Relaxed structures: Li3Tl2Br5

One point defect at a time was put into Li3Tl2Br5: Li vacancy (4-fold site); Br vacancy (site 1 of 3); Br vacancy (site 3 of 3). The perfect cell has 30 atoms. Its lattice was held, and the atoms relaxed.

Li3Tl2Br5 (C2/m), relaxed in r2SCAN:
{"group": "C2/m", "cell": {"a": 14.624, "b": 4.22, "c": 10.16, "beta": 117.41}, "sites": [["Br", "2d", 0, 0.5, 0.5], ["Br", "4i", 0.1024, 0.5, 0.933], ["Br", "4i", 0.1507, 0, 0.2966], ["Li", "2a", 0, 0, 0], ["Li", "4i", 0.0628, 0.5, 0.3084], ["Tl", "4i", 0.1817, 0, 0.7446]]}

A neutral Li vacancy (4-fold site) in Li3Tl2Br5 (C2/m), 30-atom cell, relaxed in r2SCAN:
29
Lattice="-7.3117 -6.3293 0.0342 -7.3117 6.3293 0.0342 4.6356 0 -9.0411" pbc="T T T"
Li 4.578 0 -9.005
Br -4.499 -4.22 -8.358
Br -4.436 0 -8.39
Br -4.499 4.22 -8.358
Tl 0.801 0 -6.828
Tl -6.478 -2.063 -6.601
Tl -6.478 2.063 -6.601
Br -1.777 -2.12 -6.363
Br -1.777 2.12 -6.363
Br -9.156 0 -6.339
Li -3.161 -4.198 -6.206
Li -3.114 0 -6.204
Li -3.161 4.198 -6.206
Br -4.99 -4.181 -4.464
Br -4.892 0 -4.477
Br -4.99 4.181 -4.464
Li -6.847 -4.229 -2.741
Li -6.847 4.229 -2.741
Br -8.307 -2.239 -2.604
Br -0.899 0 -2.587
Br -8.307 2.239 -2.604
Tl -3.54 -2.086 -2.298
Tl -10.645 0 -2.252
Tl -3.54 2.086 -2.298
Br -5.491 -4.181 -0.592
Br -5.453 0 -0.551
Br -5.491 4.181 -0.592
Li -7.287 -2.038 -0.114
Li -7.287 2.038 -0.114

A neutral Li vacancy (4-fold site) in Li3Tl2Br5 (C2/m), 30-atom cell, relaxed in PBEsol:
29
Lattice="-7.1797 -6.2526 0.0931 -7.1797 6.2526 0.0931 4.6252 0 -8.956" pbc="T T T"
Li 4.591 0 -8.928
Br -4.349 -4.167 -8.207
Br -4.294 0 -8.241
Br -4.349 4.167 -8.207
Tl 0.885 0 -6.765
Tl -6.25 -2.032 -6.504
Tl -6.25 2.032 -6.504
Br -1.628 -2.098 -6.299
Br -1.628 2.098 -6.299
Br -8.869 0 -6.209
Li -3.01 -4.152 -6.055
Li -2.961 0 -6.069
Li -3.01 4.152 -6.055
Br -4.875 -4.126 -4.367
Br -4.76 0 -4.384
Br -4.875 4.126 -4.367
Li -6.754 -4.167 -2.683
Li -6.754 4.167 -2.683
Br -8.21 -2.2 -2.474
Br -0.928 0 -2.529
Br -8.21 2.2 -2.474
Tl -3.495 -2.06 -2.21
Tl -3.495 2.06 -2.21
Tl -10.51 0 -2.109
Br -5.389 -4.139 -0.543
Br -5.362 0 -0.507
Br -5.389 4.139 -0.543
Li -7.158 -2.037 -0.022
Li -7.158 2.037 -0.022

A neutral Br vacancy (site 1 of 3) in Li3Tl2Br5 (C2/m), 30-atom cell, spin-polarized, relaxed in r2SCAN:
{"group": "C2/m", "cell": {"a": 14.624, "b": 12.659, "c": 10.16, "beta": 117.41}, "sites": [["Br", "4h", 0, 0.1643, 0.5], ["Br", "4i", 0.1006, 0.5, 0.9285], ["Br", "4i", 0.1465, 0, 0.2925], ["Br", "8j", 0.1062, 0.1702, 0.9372], ["Br", "8j", 0.1503, 0.3341, 0.3049], ["Li", "2a", 0, 0, 0], ["Li", "4g", 0, 0.3298, 0], ["Li", "4i", 0.0622, 0.5, 0.3118], ["Li", "8j", 0.0585, 0.1667, 0.303], ["Tl", "4i", 0.1849, 0, 0.7526], ["Tl", "8j", 0.1724, 0.3406, 0.7231]]}

A neutral Br vacancy (site 1 of 3) in Li3Tl2Br5 (C2/m), 30-atom cell, spin-polarized, relaxed in PBEsol:
{"group": "C2/m", "cell": {"a": 14.361, "b": 12.505, "c": 10.08, "beta": 118.06}, "sites": [["Br", "4h", 0, 0.164, 0.5], ["Br", "4i", 0.0996, 0.5, 0.9271], ["Br", "4i", 0.1515, 0, 0.2919], ["Br", "8j", 0.106, 0.1701, 0.9371], ["Br", "8j", 0.1548, 0.3343, 0.3022], ["Li", "2a", 0, 0, 0], ["Li", "4g", 0, 0.332, 0], ["Li", "4i", 0.0668, 0.5, 0.3194], ["Li", "8j", 0.063, 0.1669, 0.3067], ["Tl", "4i", 0.1826, 0, 0.7551], ["Tl", "8j", 0.1718, 0.3387, 0.7299]]}

A neutral Br vacancy (site 3 of 3) in Li3Tl2Br5 (C2/m), 30-atom cell, spin-polarized, relaxed in r2SCAN:
29
Lattice="-7.3117 -6.3293 0.0342 -7.3117 6.3293 0.0342 4.6356 0 -9.0411" pbc="T T T"
Li -10.002 0 -8.74
Br -4.496 -4.322 -8.451
Br -4.496 4.322 -8.451
Tl -6.314 -1.885 -6.936
Tl -6.314 1.885 -6.936
Tl 0.772 0 -6.707
Br -1.998 -2.089 -6.513
Br -1.998 2.089 -6.513
Br -9.089 0 -6.287
Li -3.205 -4.251 -6.203
Li -3.205 4.251 -6.203
Li -2.606 0 -5.303
Br -5.039 -4.175 -4.547
Br -5.001 0 -4.504
Br -5.039 4.175 -4.547
Br -1.059 0 -3.181
Li -6.878 -4.282 -2.905
Li -6.878 4.282 -2.905
Li -6.887 0 -2.825
Br -8.187 -2.145 -2.548
Br -8.187 2.145 -2.548
Tl -3.61 -2.201 -2.309
Tl -3.61 2.201 -2.309
Tl -10.479 0 -1.257
Br -5.623 -4.33 -0.666
Br -5.623 4.33 -0.666
Br -5.677 0 -0.595
Li -7.123 -2.309 -0.043
Li -7.123 2.309 -0.043

A neutral Br vacancy (site 3 of 3) in Li3Tl2Br5 (C2/m), 30-atom cell, spin-polarized, relaxed in PBEsol:
29
Lattice="-7.1797 -6.2526 0.0931 -7.1797 6.2526 0.0931 4.6252 0 -8.956" pbc="T T T"
Li -9.729 0 -8.576
Br -4.329 -4.267 -8.297
Br -4.329 4.267 -8.297
Tl -6.101 -1.879 -6.807
Tl -6.101 1.879 -6.807
Tl 0.839 0 -6.65
Br -1.839 -2.058 -6.402
Br -1.839 2.058 -6.402
Li -3.039 -4.203 -6.061
Br -8.782 0 -6.132
Li -3.039 4.203 -6.061
Li -2.507 0 -5.199
Br -4.908 -4.105 -4.452
Br -4.908 4.105 -4.452
Br -4.892 0 -4.41
Br -1.053 0 -3.054
Li -6.755 -4.217 -2.832
Li -6.796 0 -2.77
Li -6.755 4.217 -2.832
Br -8.095 -2.123 -2.447
Br -8.095 2.123 -2.447
Tl -3.568 -2.145 -2.216
Tl -3.568 2.145 -2.216
Tl -10.303 0 -1.193
Br -5.506 -4.267 -0.609
Br -5.506 4.267 -0.609
Br -5.588 0 -0.543
Li -7.045 -2.276 0.02
Li -7.045 2.276 0.02
